Relaxed structures from a DFT study of these cases:
- H2 adsorbed on amorphous Si3N4 with 4.3 NH2 and 4.3 NH per nm², carrying the product of Mo(PhEt)2 → Mo(PhEt)* + PhEt
- the reaction Mo(PhEt)* + H2 → Mo(H2)* + PhEt (with further changes of bonds, with the co-reactant's H-H bond parted) on amorphous Si3N4 with 4.3 NH2 and 4.3 NH per nm², carrying the product of Mo(PhEt)2 → Mo(PhEt)* + PhEt
- the reaction Mo(PhEt)* + H2 → MoH(PhEt·H)* on amorphous Si3N4 with 4.3 NH2 and 4.3 NH per nm², carrying the product of Mo(PhEt)2 → Mo(PhEt)* + PhEt

They can include metastable forms and reference structures, such as a clean host or a free molecule. Learned potentials proposed many of the starting structures, and made any amorphous part.

A slab (C8H38MoN46Si31), relaxed in r2SCAN+rVV10 with the first 39 atoms held:
124
Lattice="10.7284 0 0 0.5929 10.8538 0 0 0 27.5" pbc="T T F"
H 2.188 4.547 6
H 5.754 2.33 6.18
H 10.494 4.261 6.169
H 3.997 7.335 6.398
H 6.981 8.052 6.417
H 3.483 2.948 6.589
H 6.258 10.457 6.727
H 5.228 4.859 6.786
Si 1.007 4.577 6.898
H 1.956 8.568 7.009
H 10.335 1.802 7.178
N 3.734 6.919 7.282
Si 5.192 1.868 7.478
N 3.711 2.662 7.536
N 8.811 6.255 7.483
H 2.967 10.382 7.474
N 5.474 0.144 7.553
H 8.732 0.884 7.605
H 11.187 8.916 7.608
N 0.959 6.191 7.706
Si 7.428 7.49 7.714
N 8.138 0.096 7.828
Si 4.791 5.75 7.882
Si 2.231 7.385 7.867
N 10.335 8.554 8.019
N 1.193 3.546 8.275
Si 10.277 6.88 8.401
N 3.258 10.443 8.433
Si 10.619 2.415 8.501
N 6.178 6.616 8.522
Si 6.697 0.455 8.707
N 6.376 2.136 8.839
Si 2.889 3.427 8.774
Si 9.291 9.658 8.783
Si 8.696 4.95 8.914
N 7.897 8.588 8.904
N 9.094 3.269 8.985
N 3.942 4.813 9.137
N 2.371 7.853 9.543
Si 2.256 0.796 9.613
N 0.535 1.143 9.571
Si 3.471 9.262 9.64
Si 7.492 3.032 9.848
N 9.803 5.967 9.783
N 7.281 4.753 9.908
N 3.073 2.264 9.998
N 4.972 8.641 9.984
Si 6.62 8.936 10.007
Si 6.402 6.206 10.217
N 7.106 10.535 10.341
N 9.654 10.517 10.307
Si 3.914 5.08 10.821
N 3.402 10.566 10.81
Si 10.531 0.258 10.907
Si 1.993 7.069 11.113
N 4.993 6.271 11.224
N 6.922 7.65 11.151
N 2.292 5.332 11.262
Si 10.041 5.756 11.444
N 7.772 2.463 11.472
Si 8.436 10.3 11.491
Si 3.65 2.434 11.623
N 4.628 3.781 11.613
Si 4.786 7.945 11.626
N 0.963 9.669 11.622
N 10.502 4.116 11.812
N 0.403 7.04 11.772
N 3.079 8.009 12.14
N 4.73 1.245 12.231
N 10.467 1.345 12.29
Si 9.44 2.767 12.293
N 8.964 8.82 12.321
Si 4.336 10.699 12.277
Si 1.43 4.229 12.356
Si 10.641 8.557 12.43
Si 6.439 1.746 12.546
H 5.068 4.022 12.495
N 8.734 6.045 12.509
N 2.214 2.684 12.587
Si 7.882 7.505 12.568
N 5.226 9.281 12.688
H 6.189 9.558 12.849
N 7.302 0.296 12.868
H 8.239 5.246 12.877
Si 2.142 9.346 12.859
Si 1.261 1.386 13.247
N 2.924 10.821 13.326
H 8.124 10.794 13.783
N 6.179 2.78 13.879
N 9.109 3.127 13.945
N 0.851 8.795 13.883
N 1.442 4.915 13.956
H 1.152 5.886 13.995
N 6.969 7.397 14.005
H 6.862 3.397 14.28
H 9.049 4.086 14.336
H 6.215 8.015 14.258
H 2.36 4.863 14.388
H 8.598 2.485 14.532
H 5.364 2.657 14.46
H 0.919 8.164 14.669
H 7.43 7.01 14.816
N 0.825 1.705 14.906
H 10.717 1.202 15.185
H 1.552 1.399 15.545
Mo 10.843 3.859 15.546
H 3.479 3.545 15.75
H 9.905 6.697 16.137
H 3.682 5.229 16.266
H 8.189 4.879 16.477
C 10.199 5.733 16.547
C 3.706 4.19 16.608
H 1.587 6.219 16.626
C 9.231 4.698 16.749
H 4.73 3.984 16.934
C 0.835 5.464 16.859
C 9.597 3.458 17.354
C 1.259 4.208 17.387
H 8.85 2.695 17.559
C 0.245 3.215 17.623
C 2.702 3.934 17.733
H 0.548 2.235 17.989
H 2.787 2.889 18.044
H 2.994 4.53 18.607

A slab (C8H40MoN46Si31), relaxed in r2SCAN+rVV10 with the first 39 atoms held:
126
Lattice="10.7284 0 0 0.5929 10.8538 0 0 0 27.5" pbc="T T F"
H 2.188 4.547 6
H 5.754 2.33 6.18
H 10.494 4.261 6.169
H 3.997 7.335 6.398
H 6.981 8.052 6.417
H 3.483 2.948 6.589
H 6.258 10.457 6.727
H 5.228 4.859 6.786
Si 1.007 4.577 6.898
H 1.956 8.568 7.009
H 10.335 1.802 7.178
N 3.734 6.919 7.282
Si 5.192 1.868 7.478
N 3.711 2.662 7.536
N 8.811 6.255 7.483
H 2.967 10.382 7.474
N 5.474 0.144 7.553
H 8.732 0.884 7.605
H 11.187 8.916 7.608
N 0.959 6.191 7.706
Si 7.428 7.49 7.714
N 8.138 0.096 7.828
Si 4.791 5.75 7.882
Si 2.231 7.385 7.867
N 10.335 8.554 8.019
N 1.193 3.546 8.275
Si 10.277 6.88 8.401
N 3.258 10.443 8.433
Si 10.619 2.415 8.501
N 6.178 6.616 8.522
Si 6.697 0.455 8.707
N 6.376 2.136 8.839
Si 2.889 3.427 8.774
Si 9.291 9.658 8.783
Si 8.696 4.95 8.914
N 7.897 8.588 8.904
N 9.094 3.269 8.985
N 3.942 4.813 9.137
N 2.371 7.853 9.543
Si 2.257 0.797 9.613
N 0.536 1.143 9.57
Si 3.471 9.262 9.64
Si 7.492 3.032 9.847
N 9.804 5.966 9.783
N 7.281 4.753 9.909
N 3.073 2.264 9.999
N 4.973 8.641 9.984
Si 6.62 8.936 10.007
Si 6.402 6.206 10.217
N 7.106 10.535 10.341
N 9.655 10.519 10.306
Si 3.914 5.079 10.821
N 3.403 10.567 10.81
Si 10.532 0.257 10.906
Si 1.994 7.069 11.114
N 4.994 6.271 11.224
N 6.922 7.65 11.151
N 2.293 5.332 11.266
Si 10.043 5.756 11.444
N 7.772 2.462 11.47
Si 8.437 10.303 11.49
Si 3.651 2.434 11.624
N 4.63 3.78 11.613
Si 4.787 7.945 11.626
N 0.965 9.669 11.62
N 10.503 4.116 11.812
N 0.403 7.04 11.772
N 3.08 8.01 12.14
N 4.731 1.245 12.232
N 10.469 1.345 12.287
Si 9.44 2.766 12.29
N 8.965 8.821 12.317
Si 4.337 10.699 12.277
Si 1.431 4.229 12.36
Si 10.642 8.558 12.428
Si 6.439 1.747 12.547
H 5.067 4.024 12.495
N 8.736 6.046 12.508
N 2.215 2.685 12.589
Si 7.885 7.506 12.566
N 5.227 9.282 12.688
H 6.19 9.558 12.847
N 7.307 0.301 12.868
H 8.238 5.247 12.873
Si 2.143 9.346 12.858
Si 1.262 1.385 13.247
N 2.925 10.821 13.325
H 8.11 10.785 13.783
N 6.177 2.779 13.882
N 9.103 3.124 13.941
N 0.851 8.796 13.882
N 1.436 4.906 13.965
H 1.144 5.877 14.009
N 6.976 7.403 14.004
H 6.853 3.404 14.282
H 9.035 4.083 14.328
H 6.217 8.015 14.258
H 2.351 4.851 14.403
H 8.583 2.482 14.52
H 5.358 2.659 14.457
H 0.918 8.166 14.669
H 7.431 7.006 14.813
N 0.818 1.702 14.904
H 10.714 1.191 15.18
H 1.546 1.403 15.546
Mo 10.818 3.851 15.549
H 3.443 3.468 15.813
H 9.918 6.7 16.146
H 3.653 5.148 16.333
H 8.166 4.912 16.454
C 10.191 5.728 16.551
C 3.665 4.109 16.674
C 9.202 4.711 16.735
H 1.586 6.178 16.667
C 0.818 5.433 16.882
H 4.682 3.893 17.015
C 9.538 3.458 17.333
C 1.21 4.168 17.412
H 8.776 2.707 17.521
C 0.177 3.19 17.621
C 2.641 3.869 17.784
H 0.457 2.202 17.986
H 2.703 2.822 18.097
H 2.927 4.46 18.662
H 10.46 5.46 19.674
H 10.406 5.696 20.378

A slab (C8H40MoN46Si31), relaxed in r2SCAN+rVV10 with the first 39 atoms held:
126
Lattice="10.7284 0 0 0.5929 10.8538 0 0 0 27.5" pbc="T T F"
H 2.188 4.547 6
H 5.754 2.33 6.18
H 10.494 4.261 6.169
H 3.997 7.335 6.398
H 6.981 8.052 6.417
H 3.483 2.948 6.589
H 6.258 10.457 6.727
H 5.228 4.859 6.786
Si 1.007 4.577 6.898
H 1.956 8.568 7.009
H 10.335 1.802 7.178
N 3.734 6.919 7.282
Si 5.192 1.868 7.478
N 3.711 2.662 7.536
N 8.811 6.255 7.483
H 2.967 10.382 7.474
N 5.474 0.144 7.553
H 8.732 0.884 7.605
H 11.187 8.916 7.608
N 0.959 6.191 7.706
Si 7.428 7.49 7.714
N 8.138 0.096 7.828
Si 4.791 5.75 7.882
Si 2.231 7.385 7.867
N 10.335 8.554 8.019
N 1.193 3.546 8.275
Si 10.277 6.88 8.401
N 3.258 10.443 8.433
Si 10.619 2.415 8.501
N 6.178 6.616 8.522
Si 6.697 0.455 8.707
N 6.376 2.136 8.839
Si 2.889 3.427 8.774
Si 9.291 9.658 8.783
Si 8.696 4.95 8.914
N 7.897 8.588 8.904
N 9.094 3.269 8.985
N 3.942 4.813 9.137
N 2.371 7.853 9.543
Si 2.257 0.797 9.613
N 0.536 1.144 9.571
Si 3.471 9.262 9.639
Si 7.492 3.031 9.848
N 9.804 5.966 9.783
N 7.281 4.753 9.909
N 3.072 2.265 9.999
N 4.973 8.641 9.983
Si 6.62 8.937 10.006
Si 6.402 6.206 10.217
N 7.107 10.535 10.34
N 9.655 10.52 10.307
Si 3.914 5.079 10.822
N 3.403 10.566 10.809
Si 10.533 0.258 10.906
Si 1.995 7.069 11.113
N 4.994 6.271 11.224
N 6.922 7.651 11.151
N 2.294 5.332 11.267
Si 10.043 5.756 11.444
N 7.772 2.463 11.472
Si 8.437 10.304 11.49
Si 3.651 2.435 11.624
N 4.631 3.78 11.612
Si 4.788 7.944 11.626
N 0.966 9.669 11.62
N 10.503 4.116 11.814
N 0.403 7.04 11.772
N 3.08 8.01 12.14
N 4.732 1.245 12.229
N 10.471 1.345 12.289
Si 9.442 2.765 12.293
N 8.966 8.822 12.317
Si 4.339 10.699 12.273
Si 1.431 4.23 12.363
Si 10.642 8.558 12.428
Si 6.439 1.747 12.548
H 5.069 4.019 12.496
N 8.735 6.047 12.507
N 2.217 2.686 12.591
Si 7.885 7.507 12.565
N 5.227 9.282 12.687
H 6.19 9.557 12.85
N 7.309 0.302 12.87
H 8.232 5.248 12.867
Si 2.144 9.346 12.858
Si 1.264 1.386 13.248
N 2.927 10.819 13.324
H 8.098 10.777 13.783
N 6.169 2.786 13.878
N 9.106 3.123 13.944
N 0.851 8.798 13.881
N 1.431 4.915 13.966
H 1.139 5.886 14.002
N 6.977 7.404 14.004
H 6.862 3.382 14.294
H 9.035 4.084 14.323
H 6.222 8.021 14.26
H 2.344 4.867 14.409
H 8.596 2.48 14.53
H 5.378 2.616 14.48
H 0.917 8.17 14.67
H 7.442 7.019 14.814
N 0.831 1.701 14.906
H 10.746 1.169 15.2
H 4.436 0.069 15.335
H 1.579 1.432 15.539
Mo 10.824 3.838 15.548
H 4.952 0.307 15.817
H 3.354 3.114 15.884
H 9.528 6.536 16.203
H 8.105 4.479 16.598
C 9.971 5.618 16.583
H 1.276 6.385 16.555
C 9.172 4.454 16.825
C 0.642 5.538 16.823
C 3.493 3.133 16.972
H 4.564 3.175 17.188
H 3.191 5.25 17.185
C 1.27 4.357 17.331
H 3.121 2.185 17.367
C 9.738 3.281 17.41
C 0.421 3.235 17.612
C 2.756 4.326 17.582
H 9.117 2.424 17.653
H 0.868 2.302 17.953
H 2.956 4.345 18.661

A slab (C8H38MoN46Si31), relaxed in r2SCAN+rVV10 with the first 39 atoms held:
124
Lattice="10.7284 0 0 0.5929 10.8538 0 0 0 27.5" pbc="T T F"
H 2.188 4.547 6
H 5.754 2.33 6.18
H 10.494 4.261 6.169
H 3.997 7.335 6.398
H 6.981 8.052 6.417
H 3.483 2.948 6.589
H 6.258 10.457 6.727
H 5.228 4.859 6.786
Si 1.007 4.577 6.898
H 1.956 8.568 7.009
H 10.335 1.802 7.178
N 3.734 6.919 7.282
Si 5.192 1.868 7.478
N 3.711 2.662 7.536
N 8.811 6.255 7.483
H 2.967 10.382 7.474
N 5.474 0.144 7.553
H 8.732 0.884 7.605
H 11.187 8.916 7.608
N 0.959 6.191 7.706
Si 7.428 7.49 7.714
N 8.138 0.096 7.828
Si 4.791 5.75 7.882
Si 2.231 7.385 7.867
N 10.335 8.554 8.019
N 1.193 3.546 8.275
Si 10.277 6.88 8.401
N 3.258 10.443 8.433
Si 10.619 2.415 8.501
N 6.178 6.616 8.522
Si 6.697 0.455 8.707
N 6.376 2.136 8.839
Si 2.889 3.427 8.774
Si 9.291 9.658 8.783
Si 8.696 4.95 8.914
N 7.897 8.588 8.904
N 9.094 3.269 8.985
N 3.942 4.813 9.137
N 2.371 7.853 9.543
Si 2.257 0.796 9.613
N 0.536 1.143 9.57
Si 3.471 9.263 9.64
Si 7.492 3.032 9.847
N 9.804 5.966 9.783
N 7.281 4.753 9.908
N 3.073 2.264 9.998
N 4.973 8.641 9.984
Si 6.62 8.936 10.007
Si 6.402 6.206 10.217
N 7.106 10.535 10.341
N 9.655 10.518 10.307
Si 3.914 5.08 10.821
N 3.403 10.566 10.81
Si 10.532 0.258 10.906
Si 1.994 7.069 11.113
N 4.994 6.271 11.225
N 6.923 7.65 11.151
N 2.293 5.332 11.264
Si 10.042 5.756 11.444
N 7.772 2.462 11.47
Si 8.437 10.302 11.491
Si 3.65 2.434 11.624
N 4.629 3.78 11.613
Si 4.786 7.945 11.626
N 0.964 9.669 11.622
N 10.502 4.116 11.812
N 0.403 7.04 11.771
N 3.079 8.01 12.14
N 4.731 1.245 12.231
N 10.468 1.345 12.288
Si 9.44 2.766 12.291
N 8.965 8.821 12.318
Si 4.337 10.699 12.277
Si 1.43 4.229 12.358
Si 10.641 8.557 12.429
Si 6.439 1.747 12.547
H 5.068 4.023 12.495
N 8.735 6.046 12.509
N 2.214 2.684 12.588
Si 7.884 7.506 12.567
N 5.226 9.281 12.689
H 6.189 9.558 12.848
N 7.305 0.299 12.868
H 8.238 5.247 12.875
Si 2.142 9.346 12.859
Si 1.261 1.386 13.247
N 2.924 10.821 13.326
H 8.113 10.787 13.783
N 6.177 2.78 13.88
N 9.104 3.125 13.942
N 0.852 8.795 13.883
N 1.441 4.91 13.96
H 1.154 5.882 14.004
N 6.974 7.402 14.004
H 6.856 3.401 14.283
H 9.04 4.084 14.331
H 6.215 8.014 14.258
H 2.356 4.851 14.396
H 8.589 2.483 14.524
H 5.36 2.657 14.458
H 0.921 8.162 14.668
H 7.427 7.002 14.813
N 0.82 1.707 14.904
H 10.714 1.201 15.183
H 1.547 1.406 15.546
Mo 10.827 3.858 15.545
H 3.446 3.488 15.782
H 9.922 6.706 16.13
H 3.661 5.169 16.297
H 8.176 4.913 16.451
C 10.198 5.737 16.542
C 3.676 4.131 16.64
C 9.213 4.716 16.733
H 1.59 6.196 16.651
C 0.826 5.449 16.871
H 4.695 3.915 16.972
C 9.555 3.468 17.337
C 1.225 4.186 17.401
H 8.797 2.715 17.53
C 0.196 3.206 17.62
C 2.661 3.89 17.759
H 0.483 2.22 17.984
H 2.727 2.843 18.071
H 2.957 4.482 18.634

A slab (C8H38MoN46Si31), relaxed in r2SCAN+rVV10 with the first 39 atoms held:
124
Lattice="10.7284 0 0 0.5929 10.8538 0 0 0 27.5" pbc="T T F"
H 2.188 4.547 6
H 5.754 2.33 6.18
H 10.494 4.26 6.169
H 3.997 7.335 6.398
H 6.981 8.052 6.418
H 3.483 2.948 6.589
H 6.258 10.457 6.727
H 5.228 4.858 6.786
Si 1.007 4.578 6.898
H 1.956 8.568 7.009
H 10.335 1.802 7.178
N 3.734 6.919 7.282
Si 5.192 1.868 7.478
N 3.711 2.662 7.536
N 8.811 6.255 7.483
H 2.967 10.382 7.474
N 5.474 0.144 7.553
H 8.732 0.884 7.606
H 11.187 8.916 7.608
N 0.959 6.191 7.706
Si 7.428 7.49 7.714
N 8.138 0.096 7.828
Si 4.791 5.75 7.882
Si 2.231 7.385 7.867
N 10.335 8.554 8.019
N 1.193 3.546 8.276
Si 10.277 6.88 8.401
N 3.258 10.443 8.433
Si 10.619 2.415 8.501
N 6.178 6.616 8.522
Si 6.696 0.455 8.708
N 6.376 2.136 8.84
Si 2.89 3.427 8.774
Si 9.291 9.658 8.783
Si 8.696 4.95 8.914
N 7.897 8.588 8.904
N 9.094 3.269 8.985
N 3.942 4.813 9.137
N 2.371 7.853 9.543
Si 2.265 0.794 9.617
N 0.543 1.141 9.565
Si 3.493 9.259 9.629
Si 7.489 3.03 9.835
N 9.785 5.978 9.79
N 7.274 4.74 9.89
N 3.075 2.266 10.001
N 4.988 8.625 10.011
Si 6.65 8.907 10.053
Si 6.426 6.198 10.217
N 7.108 10.526 10.347
N 9.651 10.527 10.314
Si 3.923 5.099 10.822
N 3.431 10.558 10.805
Si 10.532 0.266 10.9
Si 1.964 7.067 11.104
N 7.069 7.567 11.097
N 5.014 6.287 11.248
N 2.296 5.342 11.261
Si 10.024 5.761 11.444
N 7.772 2.46 11.451
Si 8.432 10.345 11.51
Si 3.661 2.45 11.621
N 4.638 3.798 11.611
Si 4.694 7.943 11.625
N 0.971 9.682 11.613
N 10.517 4.125 11.786
N 11.111 7.054 11.77
N 4.747 1.266 12.219
Si 9.447 2.771 12.242
N 3.031 7.989 12.152
N 10.49 1.363 12.275
Si 4.383 10.704 12.258
Si 1.434 4.24 12.354
Si 10.636 8.584 12.43
N 8.961 8.878 12.373
H 5.086 4.041 12.49
N 8.723 6.009 12.55
Si 6.455 1.767 12.554
N 2.232 2.704 12.594
Si 7.929 7.515 12.558
N 5.275 9.276 12.584
N 7.405 0.396 12.904
Si 2.145 9.368 12.852
Si 1.278 1.403 13.24
N 2.952 10.834 13.316
H 9.035 5.708 13.482
H 5.7 9.092 13.487
H 7.87 10.674 13.724
N 6.107 2.781 13.91
N 9.061 3.112 13.905
N 0.854 8.826 13.88
H 8.376 3.853 13.987
N 1.418 4.918 13.958
H 1.232 5.914 14.002
N 7.074 7.656 14.058
H 8.705 2.304 14.404
H 5.227 2.57 14.358
H 6.625 6.821 14.414
H 2.281 4.752 14.467
H 6.78 3.075 14.596
H 0.922 8.202 14.672
H 7.603 8.075 14.813
N 0.788 1.761 14.879
H 10.748 1.168 15.176
Mo 10.625 3.929 15.442
H 1.536 1.577 15.541
H 9.153 6.581 15.879
H 7.827 4.469 16.299
C 9.626 5.705 16.317
H 0.896 6.573 16.385
C 8.88 4.516 16.592
C 11.011 5.711 16.653
H 2.648 2.275 17.079
C 9.469 3.399 17.259
C 0.904 4.608 17.308
H 8.874 2.519 17.492
C 10.87 3.424 17.558
H 1.959 4.657 17.556
H 0.314 1.308 17.732
C 2.285 2.109 18.098
C 0.765 2.2 18.185
H 2.637 1.132 18.432
H 2.765 2.863 18.725
H 0.477 2.16 19.243

A slab (C8H40MoN46Si31), relaxed in r2SCAN+rVV10 with the first 39 atoms held:
126
Lattice="10.7284 0 0 0.5929 10.8538 0 0 0 27.5" pbc="T T F"
H 2.188 4.547 6
H 5.754 2.33 6.18
H 10.494 4.261 6.169
H 3.997 7.335 6.398
H 6.981 8.052 6.417
H 3.483 2.948 6.589
H 6.258 10.457 6.727
H 5.228 4.859 6.786
Si 1.007 4.577 6.898
H 1.956 8.568 7.009
H 10.335 1.802 7.178
N 3.734 6.919 7.282
Si 5.192 1.868 7.478
N 3.711 2.662 7.536
N 8.811 6.255 7.483
H 2.967 10.382 7.474
N 5.474 0.144 7.553
H 8.732 0.884 7.605
H 11.187 8.916 7.608
N 0.959 6.191 7.706
Si 7.428 7.49 7.714
N 8.138 0.096 7.828
Si 4.791 5.75 7.882
Si 2.231 7.385 7.867
N 10.335 8.554 8.019
N 1.193 3.546 8.275
Si 10.277 6.88 8.401
N 3.258 10.443 8.433
Si 10.619 2.415 8.501
N 6.178 6.616 8.522
Si 6.697 0.455 8.707
N 6.376 2.136 8.839
Si 2.889 3.427 8.774
Si 9.291 9.658 8.783
Si 8.696 4.95 8.914
N 7.897 8.588 8.904
N 9.094 3.269 8.985
N 3.942 4.813 9.137
N 2.371 7.853 9.543
Si 2.257 0.797 9.613
N 0.536 1.143 9.57
Si 3.471 9.262 9.639
Si 7.492 3.031 9.848
N 9.803 5.967 9.783
N 7.281 4.753 9.909
N 3.072 2.264 10
N 4.973 8.641 9.984
Si 6.621 8.936 10.007
Si 6.402 6.206 10.217
N 7.106 10.535 10.34
N 9.655 10.52 10.306
Si 3.914 5.079 10.822
N 3.403 10.566 10.809
Si 10.532 0.258 10.906
Si 1.995 7.069 11.113
N 4.994 6.271 11.225
N 6.922 7.65 11.151
N 2.294 5.331 11.268
Si 10.043 5.756 11.443
N 7.772 2.462 11.47
Si 8.437 10.304 11.49
Si 3.651 2.435 11.625
N 4.63 3.78 11.613
Si 4.788 7.944 11.627
N 0.966 9.67 11.62
N 10.504 4.116 11.81
N 0.404 7.041 11.77
N 3.08 8.01 12.14
N 4.731 1.245 12.232
N 10.469 1.346 12.288
Si 9.441 2.767 12.291
N 8.966 8.822 12.316
Si 4.338 10.698 12.274
Si 1.43 4.23 12.361
Si 10.642 8.558 12.427
Si 6.44 1.748 12.548
H 5.068 4.021 12.496
N 8.738 6.047 12.508
N 2.215 2.686 12.591
Si 7.886 7.507 12.565
N 5.227 9.281 12.689
H 6.19 9.558 12.848
N 7.306 0.3 12.869
H 8.24 5.248 12.876
Si 2.143 9.345 12.857
Si 1.262 1.385 13.247
N 2.926 10.82 13.324
H 8.11 10.784 13.782
N 6.177 2.784 13.879
N 9.104 3.128 13.941
N 0.851 8.796 13.881
N 1.424 4.91 13.964
H 1.114 5.876 14.004
N 6.979 7.404 14.005
H 6.856 3.407 14.277
H 9.045 4.088 14.329
H 6.216 8.011 14.258
H 2.339 4.876 14.404
H 8.585 2.488 14.523
H 5.367 2.648 14.464
H 0.919 8.164 14.666
H 7.439 7.014 14.815
N 0.821 1.697 14.905
H 10.722 1.179 15.183
H 3.902 0.687 15.506
H 1.553 1.408 15.546
Mo 10.822 3.839 15.552
H 3.479 3.64 15.769
H 4.176 1.049 16.098
H 9.82 6.654 16.161
H 3.621 5.316 16.326
H 8.145 4.796 16.494
C 3.679 4.271 16.642
C 10.137 5.694 16.563
H 1.514 6.223 16.634
C 9.192 4.637 16.762
C 0.779 5.452 16.87
H 4.707 4.091 16.97
C 9.585 3.4 17.357
C 1.229 4.204 17.398
H 8.856 2.621 17.558
C 0.238 3.188 17.625
C 2.675 3.96 17.752
H 0.565 2.212 17.983
H 2.785 2.909 18.039
H 2.944 4.541 18.643

A slab (C8H40MoN46Si31), relaxed in r2SCAN+rVV10 with the first 39 atoms held:
126
Lattice="10.7284 0 0 0.5929 10.8538 0 0 0 27.5" pbc="T T F"
H 2.188 4.547 6
H 5.754 2.33 6.18
H 10.494 4.261 6.169
H 3.997 7.335 6.398
H 6.981 8.052 6.417
H 3.483 2.948 6.589
H 6.258 10.457 6.727
H 5.228 4.859 6.786
Si 1.007 4.577 6.898
H 1.956 8.568 7.009
H 10.335 1.802 7.178
N 3.734 6.919 7.282
Si 5.192 1.868 7.478
N 3.711 2.662 7.536
N 8.811 6.255 7.483
H 2.967 10.382 7.474
N 5.474 0.144 7.553
H 8.732 0.884 7.605
H 11.187 8.916 7.608
N 0.959 6.191 7.706
Si 7.428 7.49 7.714
N 8.138 0.096 7.828
Si 4.791 5.75 7.882
Si 2.231 7.385 7.867
N 10.335 8.554 8.019
N 1.193 3.546 8.275
Si 10.277 6.88 8.401
N 3.258 10.443 8.433
Si 10.619 2.415 8.501
N 6.178 6.616 8.522
Si 6.697 0.455 8.707
N 6.376 2.136 8.839
Si 2.889 3.427 8.774
Si 9.291 9.658 8.783
Si 8.696 4.95 8.914
N 7.897 8.588 8.904
N 9.094 3.269 8.985
N 3.942 4.813 9.137
N 2.371 7.853 9.543
Si 2.257 0.796 9.613
N 0.536 1.144 9.572
Si 3.471 9.262 9.64
Si 7.492 3.032 9.848
N 9.804 5.967 9.783
N 7.281 4.753 9.908
N 3.072 2.264 9.998
N 4.973 8.64 9.984
Si 6.62 8.936 10.007
Si 6.403 6.206 10.217
N 7.106 10.535 10.34
N 9.654 10.518 10.307
Si 3.915 5.079 10.822
N 3.403 10.566 10.81
Si 10.531 0.257 10.906
Si 1.996 7.069 11.114
N 4.994 6.271 11.225
N 6.923 7.651 11.151
N 2.295 5.331 11.268
Si 10.042 5.755 11.443
N 7.772 2.464 11.471
Si 8.436 10.3 11.49
Si 3.65 2.435 11.623
N 4.631 3.78 11.612
Si 4.788 7.945 11.627
N 0.965 9.669 11.621
N 10.502 4.114 11.81
N 0.404 7.038 11.771
N 3.08 8.01 12.141
N 4.729 1.246 12.23
N 10.469 1.344 12.29
Si 9.44 2.765 12.29
N 8.968 8.821 12.318
Si 4.337 10.698 12.277
Si 1.429 4.229 12.359
Si 10.643 8.556 12.426
Si 6.438 1.745 12.545
H 5.067 4.023 12.496
N 8.736 6.046 12.508
N 2.215 2.685 12.587
Si 7.886 7.506 12.567
N 5.227 9.282 12.689
N 7.292 0.291 12.865
H 8.237 5.247 12.872
Si 2.144 9.346 12.858
H 6.19 9.561 12.85
Si 1.263 1.386 13.248
N 2.925 10.82 13.325
H 8.146 10.816 13.782
N 6.18 2.776 13.881
N 9.106 3.121 13.942
N 0.851 8.794 13.883
N 1.421 4.904 13.965
H 1.116 5.87 14.008
N 6.977 7.401 14.006
H 6.861 3.395 14.283
H 9.033 4.079 14.329
H 6.224 8.019 14.261
H 2.335 4.862 14.408
H 8.6 2.473 14.526
H 5.363 2.654 14.459
H 0.924 8.155 14.662
H 7.441 7.016 14.816
N 0.83 1.708 14.905
H 10.725 1.204 15.189
H 9.791 10.453 15.403
H 1.56 1.407 15.544
Mo 10.813 3.842 15.558
H 3.455 3.554 15.787
H 8.847 0.08 15.856
H 9.825 6.666 16.148
H 3.616 5.25 16.276
H 8.14 4.816 16.483
C 3.665 4.218 16.635
C 10.135 5.706 16.557
H 1.514 6.225 16.636
C 9.184 4.655 16.758
C 0.775 5.458 16.87
H 4.692 4.04 16.967
C 9.569 3.421 17.366
C 1.217 4.211 17.405
H 8.835 2.65 17.578
C 0.22 3.203 17.638
C 2.662 3.962 17.76
H 0.539 2.229 18.008
H 2.762 2.922 18.086
H 2.943 4.574 18.627
